Relaxed crystal structures

Zn2Te3O8 (C2/c), relaxed in r2SCAN+rVV10:
{"group": "C2/c", "cell": {"a": 12.576, "b": 5.16, "c": 11.692, "beta": 99.48}, "sites": [["Zn", "8f", 0.2286, 0.2137, 0.3449], ["Te", "4e", 0, 0.8528, 0.25], ["Te", "8f", 0.1349, 0.2022, 0.0523], ["O", "8f", 0.0815, 0.0806, 0.3555], ["O", "8f", 0.1127, 0.1135, 0.6386], ["O", "8f", 0.1958, 0.382, 0.1881], ["O", "8f", 0.2351, 0.517, 0.4645]]}
